Relaxed structures from a DFT study of these cases:
- an O vacancy with added N near the interface of amorphous HfO2 on amorphous InGa3Zn2O8
- an O vacancy near the interface of amorphous HfO2 on amorphous InGa3Zn2O8

They can include metastable forms and reference structures, such as a clean host or a free molecule. Learned potentials proposed many of the starting structures, and made any amorphous part.

A periodic cell (Ga30Hf40In10NO159Zn20, net moment 1 μB), relaxed in HSE06:
260
Lattice="11 0 0 0 11 0 0 0 25.96" pbc="T T T"
O 6.246 8.419 0.021
Ga 0.849 4.865 0.172
O 0.63 1.361 0.407
Ga 1.784 9.385 0.57
O 4.271 0.006 0.67
O 4.492 5.766 0.74
O 10.261 5.865 0.938
O 0.453 8.13 0.86
O 3.417 8.477 0.915
Zn 4.756 1.905 1.003
In 9.748 2.456 1.117
O 7.708 9.98 1.296
Zn 7.289 0.866 1.695
O 1.809 5.532 1.657
O 7.167 5.866 1.711
Zn 7.058 7.984 1.784
In 9.775 9.814 1.833
O 1.037 10.394 1.965
O 6.21 2.637 2.148
Zn 5.689 4.593 2.084
Ga 4.481 9.79 2.098
Ga 1.397 1.308 2.156
O 3.145 2.045 2.2
Ga 0.494 6.79 2.261
O 0.583 3.043 2.408
O 8.991 7.794 2.36
O 9.341 0.868 2.477
Ga 8.877 5.636 2.543
In 3.45 6.78 2.455
O 8.898 3.748 2.56
Zn 2.6 3.863 2.705
O 5.2 8.093 2.865
O 5.763 0.066 2.972
O 1.709 7.864 3.141
O 4.208 4.927 3.374
O 10.58 5.812 3.545
O 3.334 10.182 3.489
Zn 7.54 2.894 3.623
Zn 4.039 1.025 3.72
Ga 1.501 9.667 3.738
Ga 0.14 4.088 3.895
O 10.276 9.652 3.98
O 1.157 0.767 4.096
O 8.177 6.062 4.311
In 10.072 0.8 4.51
In 9.026 7.975 4.503
Ga 6.733 10.665 4.457
O 1.874 4.301 4.57
Ga 5.423 7.891 4.716
O 7.073 8.902 4.685
O 8.008 0.978 4.937
O 3.46 6.916 4.885
O 10.235 2.974 5.042
O 6.595 3.586 5.101
Ga 3.441 5.072 5.163
O 3.667 1.983 5.288
Ga 7.205 5.211 5.569
O 1.587 9.301 5.588
O 5.886 6.457 5.726
O 5.839 0.265 5.948
In 1.886 1.274 6.027
Ga 2.746 8.039 6.13
Zn 5.053 2.929 6.174
O 4.556 8.71 6.336
O 9.716 7.914 6.454
O 10.787 0.342 6.571
Zn 10.994 9.337 6.697
Ga 7.412 1.121 6.751
Ga 10.432 3.419 6.808
O 4.056 4.551 6.839
Ga 4.716 10.404 7.088
O 1.036 2.661 7.325
O 7.929 5.207 7.291
O 10.527 5.163 7.289
O 3 0.014 7.379
Zn 5.647 7.255 7.423
O 6.305 2.342 7.576
O 9.074 2.356 7.58
Ga 9.103 6.636 7.624
O 2.049 7.431 7.714
O 8.279 10.792 7.766
Ga 9.878 0.675 8.195
O 7.393 7.685 8.218
Zn 0.928 5.903 8.258
O 5.754 10.443 8.579
In 7.674 3.62 8.691
O 0.404 9.795 8.666
Ga 4.201 4.673 8.774
Ga 7.416 9.452 8.84
O 4.54 6.672 8.902
Ga 2.186 10.341 8.895
Zn 1.77 2.654 9.026
Zn 5.458 1.542 9.186
O 3.759 2.882 9.156
O 10.187 6.902 9.211
Ga 2.84 7.4 9.457
O 5.995 4.64 9.569
O 2.367 5.47 9.598
O 3.441 9.188 9.591
O 1.941 0.775 9.972
O 9.9 1.015 10.029
Ga 10.696 8.695 10.015
O 7.169 2.059 10.102
O 8.93 9.385 10.087
In 6.293 6.656 10.207
O 8.887 4.137 10.46
O 6.396 8.89 10.466
O 1.322 7.829 10.61
Ga 9.598 5.839 10.687
Ga 4.835 9.908 10.69
O 4.815 0.724 10.788
O 1.148 3.14 10.779
Ga 8.31 0.946 11.016
Zn 0.471 0.437 11.129
N 8.193 6.958 11.115
In 3.291 2.005 11.214
Ga 1.858 4.811 11.402
Zn 7.244 3.473 11.575
O 3.538 4.023 11.711
O 0.004 5.306 11.705
Ga 7.934 8.86 11.668
O 5.061 6.682 11.884
O 0.061 9.594 11.854
In 10.295 3.14 12.053
O 7.709 10.696 12.225
O 4.514 9.384 12.401
O 8.363 2.101 12.514
Ga 4.726 5.062 12.546
Ga 1.125 8.033 12.498
O 10.991 1.283 12.818
O 2.111 6.321 12.836
O 2.814 0.951 12.933
O 6.24 4.141 12.989
Zn 5.679 8.068 13.198
O 7.586 8.19 13.342
O 1.273 3.702 13.368
O 10.601 7.396 13.428
Zn 10.381 10.421 13.474
Zn 3.442 10.225 13.64
O 9.705 4.208 13.82
Hf 0.266 5.512 13.886
Hf 7.419 0.817 14.105
Hf 1.562 1.921 14.124
O 2.1 8.621 14.062
O 4.304 5.249 14.391
Zn 8.926 7.469 14.532
O 5.733 2.034 14.725
Hf 3.178 6.932 14.718
O 8.925 10.686 14.739
O 4.917 7.947 14.98
Hf 5.744 4.025 15.061
O 0.536 10.803 15.065
O 8.475 2.137 15.349
O 6.126 10.622 15.278
O 1.669 5.682 15.382
O 3.028 2.434 15.513
O 3.296 10.584 15.539
O 7.333 5.06 15.613
O 10.086 5.944 15.629
O 0.398 2.196 15.777
Hf 9.142 4.092 15.823
Hf 9.942 0.85 16.119
Hf 4.602 0.987 16.122
O 7.964 7.91 16.153
Hf 1.571 9.46 16.166
Hf 6.166 8.86 16.437
O 2.707 7.686 16.609
O 10.997 8.11 16.721
O 5.413 3.952 17.046
O 10.957 4.118 17.075
Hf 0.679 6.202 17.091
Hf 1.826 2.99 17.163
O 10.11 10.383 17.508
O 5.942 1.206 17.622
O 5.49 7.182 17.561
O 8.445 4.273 17.734
Hf 6.847 5.612 17.823
Hf 9.133 8.495 17.751
O 9.524 1.834 17.894
O 3.496 1.878 17.897
O 4.94 9.705 17.927
O 7.485 9.691 17.911
O 2.152 10.094 17.904
O 2.173 4.829 18.022
Hf 3.684 8.077 18.445
O 1.051 1.776 18.567
O 8.24 6.845 18.688
Hf 5.271 2.834 18.814
Hf 10.057 3.648 18.919
O 10.754 5.764 18.926
O 1.658 7.514 18.999
Hf 6.4 10.934 19.221
Hf 10.069 0.419 19.261
Hf 2.67 0.5 19.324
O 6.089 4.747 19.444
O 10.131 8.434 19.555
O 3.833 6.441 19.672
O 6.906 2.092 19.811
Hf 1.774 5.623 19.929
O 4.622 0.935 19.992
O 3.263 9.416 20.098
O 8.355 10.806 20.118
O 0.775 10.784 20.182
O 0.731 3.898 20.333
O 8.864 4.526 20.293
O 4.188 3.444 20.446
O 9.879 2.076 20.459
Hf 9.454 6.509 20.457
Hf 0.961 8.772 20.518
O 6.132 9.754 20.93
O 2.363 1.599 21.139
Hf 4.724 5.33 21.192
Hf 7.572 3.283 21.286
O 0.402 6.796 21.28
O 8.05 7.694 21.331
Hf 0.563 2.284 21.536
O 2.65 5.605 21.753
Hf 8.09 9.639 21.807
Hf 4.367 9.06 21.875
O 10.259 9.477 21.937
Hf 4.203 2.015 22.01
O 6.618 4.927 21.996
O 5.273 7.192 22.015
O 2.274 8.448 22.148
O 6.212 2.165 22.519
O 9.117 5.74 22.509
O 4.235 10.975 22.538
O 8.685 2.815 22.917
O 4.223 3.979 22.909
Hf 7.214 6.7 22.959
O 0.476 3.467 23.132
Hf 1.621 6.781 23.08
O 0.418 0.942 23.245
O 7.133 8.742 23.465
O 8.655 10.757 23.489
Hf 10.649 10.158 23.741
Hf 9.666 4.355 23.84
O 3.159 1.72 24.028
O 0.337 8.222 23.984
O 4.245 8.936 24.024
Hf 7.089 2.237 24.418
O 3.083 6.369 24.416
O 0.287 5.802 24.502
O 5.768 5.987 24.475
Hf 3.919 10.873 24.572
O 6.077 0.335 24.716
Hf 1.264 2.179 24.683
Hf 4.126 4.501 24.787
O 8.418 6.719 24.758
O 8.009 3.998 24.995
O 1.915 10.326 24.978
Hf 7.483 9.948 25.133
O 5.408 3.031 25.416
Hf 10.175 7.373 25.393
Hf 4.605 7.472 25.368
O 10.656 3.508 25.53
O 2.313 3.835 25.469
O 9.59 9.437 25.492
Zn 7.212 5.534 25.803
O 8.212 1.371 25.902

A periodic cell (Ga30Hf40In10NO159Zn20, charge -1), relaxed in HSE06:
260
Lattice="11 0 0 0 11 0 0 0 25.96" pbc="T T T"
O 6.29 8.384 0
Ga 0.859 4.848 0.165
O 0.636 1.337 0.388
Ga 1.811 9.351 0.558
O 4.512 5.752 0.708
O 4.309 10.977 0.653
O 0.531 8.05 0.801
O 10.271 5.837 0.927
O 3.452 8.457 0.9
Zn 4.769 1.882 0.995
In 9.749 2.431 1.103
O 7.705 9.967 1.297
O 1.829 5.501 1.645
Zn 7.291 0.849 1.704
O 7.184 5.845 1.708
Zn 7.079 7.963 1.784
In 9.774 9.811 1.835
O 1.019 10.355 1.933
Ga 1.395 1.279 2.147
O 6.236 2.591 2.136
Zn 5.744 4.549 2.127
Ga 4.51 9.767 2.092
O 3.149 2.011 2.175
Ga 0.507 6.756 2.245
O 9.027 7.783 2.333
O 0.588 3.017 2.394
In 3.47 6.758 2.438
O 9.346 0.853 2.474
O 8.887 3.707 2.541
Ga 8.889 5.589 2.546
Zn 2.617 3.834 2.675
O 5.23 8.067 2.848
O 5.768 0.036 2.997
O 1.713 7.838 3.122
O 4.229 4.898 3.336
O 3.324 10.155 3.443
O 10.594 5.771 3.526
Zn 4.031 0.987 3.711
Zn 7.583 2.818 3.651
Ga 1.495 9.642 3.721
Ga 0.173 4.056 3.9
O 10.295 9.633 3.967
O 1.171 0.736 4.074
O 8.19 6.034 4.302
In 10.087 0.772 4.524
O 1.909 4.284 4.533
In 9.052 7.943 4.487
Ga 6.751 10.648 4.484
O 7.107 8.878 4.65
Ga 5.471 7.85 4.701
O 3.502 6.893 4.838
O 8.019 0.978 4.934
O 10.26 2.935 5.026
O 6.563 3.596 5.029
Ga 3.477 5.048 5.131
O 3.667 1.944 5.274
Ga 7.246 5.164 5.593
O 1.618 9.276 5.565
O 5.927 6.424 5.724
O 5.888 0.225 5.99
In 1.899 1.224 6.041
Zn 5.074 2.883 6.148
Ga 2.793 8.021 6.092
O 4.597 8.684 6.297
O 9.756 7.876 6.418
O 10.828 0.302 6.561
Zn 0.031 9.295 6.696
Ga 7.466 1.111 6.806
Ga 10.428 3.378 6.806
O 4.062 4.514 6.796
O 10.619 5.146 7.138
Ga 4.769 10.351 7.114
O 1.039 2.619 7.337
O 8.017 5.102 7.283
Zn 5.69 7.242 7.416
O 3.055 10.976 7.37
O 6.304 2.336 7.543
O 9.081 2.278 7.527
Ga 9.17 6.556 7.565
O 2.124 7.394 7.672
O 8.338 10.692 7.721
Ga 9.895 0.639 8.2
Zn 0.99 5.869 8.17
O 7.448 7.61 8.193
O 0.492 9.736 8.629
O 5.789 10.29 8.614
Ga 4.258 4.643 8.712
In 7.723 3.516 8.848
Ga 7.51 9.372 8.846
O 4.589 6.649 8.883
Ga 2.245 10.32 8.895
Zn 1.774 2.637 9.042
O 10.316 6.85 9.104
Zn 5.497 1.549 9.189
O 3.775 2.877 9.161
Ga 2.9 7.374 9.426
O 6.015 4.597 9.461
O 2.412 5.441 9.55
O 3.49 9.158 9.585
O 7.333 1.689 9.802
O 1.996 0.759 9.955
O 9.982 0.924 10.022
Ga 10.797 8.641 9.973
O 9.018 9.169 10.063
O 9.28 4 10.192
In 6.399 6.567 10.152
Ga 9.684 5.77 10.517
O 6.514 8.809 10.499
O 1.395 7.783 10.6
Ga 4.947 9.877 10.611
O 4.851 0.702 10.769
O 1.247 3.109 10.839
Ga 8.352 0.917 11.033
Zn 0.538 0.418 11.126
In 3.333 2.003 11.202
N 8.209 6.6 11.25
Ga 1.9 4.835 11.319
O 0.073 5.315 11.674
Ga 8.066 8.607 11.655
O 3.535 4.008 11.811
O 5.11 6.649 11.842
O 0.128 9.582 11.812
In 10.23 3.133 11.99
O 8.092 10.535 12.255
O 4.596 9.409 12.353
O 8.327 2.043 12.528
Ga 4.803 5.035 12.533
Ga 1.149 8.073 12.482
Zn 7.876 5.392 12.728
O 10.954 1.278 12.786
O 2.101 6.318 12.841
O 2.819 0.958 12.918
O 6.372 4.317 13.162
Zn 5.699 8.066 13.153
Zn 10.126 10.461 13.3
O 10.626 7.456 13.431
O 7.609 8.087 13.381
O 0.979 3.607 13.557
O 9.403 4.49 13.639
Zn 3.491 10.233 13.576
Hf 0.257 5.534 13.82
O 2.146 8.646 14.024
Hf 7.472 0.953 14.053
Hf 1.512 1.798 14.147
O 4.24 5.244 14.372
Zn 9.039 7.612 14.596
O 5.764 2.076 14.738
Hf 3.171 6.944 14.685
O 8.835 10.723 14.812
O 4.925 7.947 14.954
O 0.433 10.743 14.961
Hf 5.642 4.048 15.112
O 8.574 2.221 15.307
O 1.645 5.724 15.344
O 6.055 10.639 15.256
O 3.071 2.486 15.476
O 3.212 10.662 15.468
O 10.088 5.954 15.595
O 7.249 5.112 15.677
Hf 9.074 4.178 15.818
O 0.529 2.007 15.914
Hf 9.93 0.824 16.13
Hf 4.605 0.975 16.094
Hf 1.549 9.49 16.099
O 7.974 7.944 16.161
Hf 6.162 8.893 16.388
O 2.691 7.717 16.581
O 10.968 8.119 16.697
O 10.94 4.091 16.992
Hf 0.67 6.213 17.05
Hf 1.862 2.987 17.146
O 5.376 3.993 17.107
O 10.098 10.384 17.532
O 5.939 1.22 17.615
O 5.484 7.203 17.555
O 8.443 4.286 17.712
Hf 6.814 5.632 17.841
Hf 9.118 8.51 17.765
O 2.111 10.149 17.849
O 9.51 1.825 17.908
O 3.488 1.868 17.885
O 4.908 9.727 17.865
O 7.461 9.702 17.914
O 2.154 4.849 17.991
Hf 3.679 8.087 18.408
O 1.051 1.853 18.637
O 8.229 6.849 18.687
Hf 5.263 2.829 18.825
Hf 10.087 3.638 18.881
O 10.751 5.755 18.882
O 1.656 7.525 18.975
Hf 6.395 10.945 19.214
Hf 10.061 0.43 19.279
Hf 2.648 0.51 19.306
O 6.089 4.744 19.473
O 10.133 8.42 19.555
O 3.833 6.447 19.655
O 6.904 2.083 19.81
Hf 1.78 5.637 19.901
O 4.611 0.932 19.982
O 3.255 9.418 20.065
O 8.351 10.804 20.12
O 8.865 4.509 20.242
O 0.775 10.778 20.166
O 0.717 3.933 20.342
O 4.168 3.441 20.44
Hf 9.463 6.488 20.432
O 9.867 2.087 20.475
Hf 0.964 8.768 20.502
O 6.134 9.745 20.923
O 2.36 1.597 21.149
Hf 4.729 5.325 21.184
Hf 7.597 3.278 21.274
O 0.411 6.793 21.255
O 8.064 7.682 21.317
Hf 0.567 2.311 21.526
O 2.654 5.6 21.733
Hf 8.098 9.622 21.803
Hf 4.364 9.05 21.852
O 10.262 9.484 21.923
Hf 4.202 2.009 22.006
O 6.626 4.909 21.995
O 5.288 7.186 21.999
O 2.282 8.439 22.131
O 6.217 2.153 22.503
O 9.13 5.703 22.455
O 4.228 10.961 22.52
O 8.68 2.824 22.928
O 4.229 3.974 22.903
Hf 7.236 6.676 22.938
O 0.465 3.468 23.135
Hf 1.631 6.766 23.064
O 0.423 0.934 23.234
O 7.192 8.708 23.477
O 8.668 10.748 23.485
Hf 10.656 10.151 23.732
Hf 9.647 4.376 23.864
O 0.323 8.204 23.949
O 3.163 1.704 24.02
O 4.276 8.923 24.002
Hf 7.096 2.212 24.402
O 3.102 6.366 24.391
O 0.308 5.79 24.492
O 5.792 5.971 24.455
Hf 3.928 10.856 24.557
O 6.08 0.312 24.679
Hf 1.265 2.173 24.669
O 8.477 6.585 24.715
Hf 4.138 4.49 24.788
O 8.016 3.945 25.037
O 1.934 10.292 24.965
Hf 7.497 9.952 25.139
O 5.412 3.006 25.4
Hf 10.193 7.357 25.384
Hf 4.634 7.458 25.351
O 10.664 3.492 25.526
O 2.323 3.823 25.454
O 9.602 9.408 25.496
Zn 7.205 5.5 25.803
O 8.215 1.306 25.877

A periodic cell (Ga30Hf40In10O160Zn20), relaxed in r2SCAN:
260
Lattice="11 0 0 0 11 0 0 0 25.96" pbc="T T T"
O 6.243 8.39 0.002
Ga 0.831 4.874 0.152
O 0.597 1.387 0.474
Ga 1.783 9.374 0.569
O 4.322 10.947 0.666
O 4.485 5.725 0.766
O 10.245 5.842 0.937
O 0.442 8.126 0.866
O 3.4 8.445 0.922
Zn 4.816 1.839 0.971
In 9.711 2.45 1.097
O 7.691 9.958 1.301
O 1.796 5.595 1.624
Zn 7.298 0.841 1.72
O 7.174 5.842 1.695
Zn 7.081 7.964 1.754
In 9.782 9.809 1.811
Zn 5.7 4.552 2.014
O 1.039 10.383 1.964
O 3.174 1.977 2.119
Ga 4.511 9.774 2.113
Ga 1.4 1.303 2.188
O 6.21 2.619 2.156
Zn 2.643 3.852 2.282
Ga 0.447 6.81 2.278
O 9.018 7.782 2.344
In 3.436 6.802 2.441
O 9.351 0.857 2.465
O 0.746 3.132 2.503
Ga 8.873 5.578 2.547
O 8.868 3.697 2.565
O 5.266 8.092 2.814
O 5.762 0.073 2.987
O 1.653 7.864 3.206
O 4.114 4.768 3.265
O 3.34 10.172 3.495
O 10.558 5.787 3.554
Zn 4.045 1.037 3.707
Zn 7.498 2.877 3.664
Ga 1.48 9.695 3.741
Ga 0.256 4.133 4
O 10.259 9.666 3.996
O 1.148 0.762 4.085
O 8.124 6.063 4.281
In 10.039 0.781 4.513
In 9.013 7.969 4.484
Ga 6.69 10.678 4.504
O 3.601 6.901 4.682
Ga 5.462 7.868 4.679
O 7.074 8.918 4.726
O 7.949 1.056 4.888
O 10.287 2.913 5.018
O 1.748 4.623 5.013
Ga 3.555 5.019 5.028
O 3.596 2.127 5.176
O 6.564 3.608 5.162
Ga 7.231 5.234 5.615
O 1.586 9.333 5.595
O 5.868 6.438 5.759
Ga 2.735 7.985 5.907
O 5.758 0.323 5.956
In 1.853 1.355 6.01
Zn 4.987 2.901 6.211
O 4.5 8.738 6.23
O 9.726 7.894 6.416
O 10.803 0.383 6.61
Ga 7.406 1.232 6.722
Zn 10.97 9.331 6.679
Ga 10.334 3.296 6.811
O 3.838 4.524 6.819
Zn 1.606 5.114 7.007
O 10.681 5.051 7.073
Ga 4.589 10.413 7.051
O 1.076 2.8 7.329
O 8.053 5.252 7.29
O 2.026 7.061 7.307
O 2.911 0.121 7.357
Zn 5.556 7.351 7.402
Ga 9.526 6.433 7.504
O 8.254 10.767 7.541
O 8.966 2.344 7.61
O 6.234 2.352 7.604
Ga 9.834 0.546 8.263
O 7.186 7.771 8.386
O 5.618 10.402 8.569
In 7.539 3.745 8.705
Ga 7.29 9.58 8.701
O 0.223 9.765 8.713
Ga 4.056 4.603 8.781
O 4.445 6.703 8.801
Ga 2.028 10.395 8.842
Zn 1.629 2.624 9.115
O 3.7 2.75 9.138
O 10.2 6.9 9.125
Ga 2.667 7.218 9.072
Zn 5.465 1.535 9.248
O 3.294 9.127 9.207
O 5.788 4.636 9.401
O 2.38 5.296 9.447
O 1.869 0.761 10.025
O 9.994 1.145 10.009
In 6.254 6.61 10.064
Ga 10.787 8.545 10.149
O 8.302 10.192 10.102
O 7.156 2.242 10.153
O 1.453 7.675 10.414
O 8.079 5.128 10.516
Ga 4.604 9.75 10.455
Ga 9.548 6.207 10.727
O 6.134 8.71 10.726
O 4.792 0.543 10.762
O 1.041 3.212 10.825
Ga 8.276 0.951 10.925
In 3.336 1.946 11.166
O 9.267 8.005 11.159
Zn 0.406 0.454 11.283
Ga 1.789 4.922 11.275
Ga 7.777 9.144 11.643
Zn 7.389 3.609 11.749
O 3.4 3.974 11.736
O 10.886 5.4 11.691
O 5.108 6.486 11.792
O 0.475 9.546 11.82
Ga 1.971 8.258 12.146
O 3.711 9.118 12.075
In 10.452 3.145 12.286
O 8.598 2.184 12.353
O 7.473 10.897 12.371
Ga 4.694 4.92 12.527
O 2.107 6.422 12.735
O 3.126 1.086 13.041
O 0.291 1.323 12.991
Zn 5.464 7.983 12.961
O 6.109 3.914 13.076
O 7.357 8.133 13.115
O 1.192 3.885 13.503
Zn 3.398 10.251 13.649
O 10.395 7.623 13.717
Zn 10.621 9.56 13.651
O 9.567 4.432 13.771
Hf 0.143 5.772 13.864
Hf 1.818 2.136 14.109
O 2.141 8.593 14.132
Hf 7.507 0.728 14.201
O 4.245 5.252 14.342
Zn 8.62 7.595 14.4
Hf 3.191 6.932 14.732
O 8.987 10.531 14.737
O 4.939 8.001 14.841
O 5.902 1.968 14.877
O 0.493 10.475 15.095
Hf 5.498 3.901 15.156
O 8.762 2.087 15.252
O 1.617 5.783 15.319
O 6.18 10.546 15.314
O 3.379 2.668 15.524
O 3.304 10.613 15.542
O 7.179 4.927 15.655
O 0.834 1.863 15.836
Hf 9.049 4.097 15.765
O 10.07 5.865 15.756
Hf 10.117 0.72 16.026
O 7.934 7.806 16.134
Hf 4.696 0.906 16.166
Hf 1.635 9.351 16.231
Hf 6.162 8.774 16.427
O 2.845 7.646 16.647
O 0.073 8.011 16.808
O 0.015 3.929 17.005
Hf 0.653 6.063 17.075
Hf 1.951 2.919 17.219
O 5.369 3.933 17.183
O 5.507 7.106 17.549
O 10.111 10.29 17.496
O 6.034 1.153 17.66
O 8.468 4.189 17.732
Hf 9.172 8.394 17.719
O 9.647 1.731 17.843
Hf 6.842 5.51 17.84
O 3.558 1.735 17.888
O 7.5 9.58 17.909
O 4.96 9.667 17.916
O 2.199 4.786 18.019
O 2.179 10.044 17.962
Hf 3.732 8.014 18.488
O 1.149 1.787 18.68
O 8.257 6.76 18.683
Hf 5.313 2.75 18.876
Hf 10.105 3.546 18.87
O 10.779 5.671 18.919
O 1.718 7.471 19.059
Hf 10.087 0.336 19.237
Hf 6.444 10.844 19.209
Hf 2.707 0.437 19.363
O 6.184 4.639 19.536
O 10.142 8.363 19.549
O 3.895 6.349 19.668
O 6.965 2.018 19.837
Hf 1.804 5.567 19.938
O 4.662 0.894 20.028
O 3.324 9.372 20.13
O 8.375 10.728 20.102
O 0.786 10.725 20.199
O 8.928 4.455 20.293
O 9.899 2.005 20.436
O 4.164 3.398 20.449
O 0.762 3.857 20.372
Hf 9.468 6.441 20.445
Hf 0.966 8.717 20.521
O 6.142 9.687 20.926
O 2.384 1.508 21.201
Hf 4.752 5.274 21.215
Hf 7.602 3.263 21.26
O 0.405 6.737 21.293
O 8.058 7.637 21.332
Hf 0.582 2.225 21.521
O 2.679 5.583 21.765
Hf 8.093 9.587 21.801
Hf 4.389 9.018 21.896
O 10.25 9.419 21.942
Hf 4.221 1.972 22.023
O 6.638 4.883 22.05
O 5.277 7.143 22.039
O 2.279 8.421 22.163
O 6.226 2.133 22.518
O 9.129 5.701 22.527
O 4.269 10.937 22.561
O 8.718 2.758 22.899
O 4.227 3.939 22.921
Hf 7.224 6.665 22.968
O 0.531 3.413 23.147
Hf 1.631 6.751 23.079
O 0.409 0.909 23.271
O 7.097 8.723 23.453
O 8.643 10.733 23.478
Hf 10.633 10.129 23.733
Hf 9.704 4.29 23.804
O 0.362 8.209 24.008
O 3.183 1.708 24.064
O 4.21 8.895 24.051
Hf 7.116 2.205 24.394
O 3.077 6.31 24.434
O 0.281 5.78 24.491
O 5.765 5.936 24.499
Hf 3.932 10.844 24.581
O 6.079 0.319 24.708
Hf 1.278 2.123 24.708
Hf 4.133 4.453 24.794
O 8.393 6.748 24.772
O 8.049 3.966 24.988
O 1.907 10.37 25.007
Hf 7.472 9.923 25.126
O 5.447 3.01 25.422
Hf 4.604 7.432 25.373
Hf 10.168 7.356 25.39
O 10.669 3.489 25.53
O 9.58 9.425 25.491
O 2.33 3.791 25.574
Zn 7.239 5.494 25.791
O 8.211 1.326 25.899
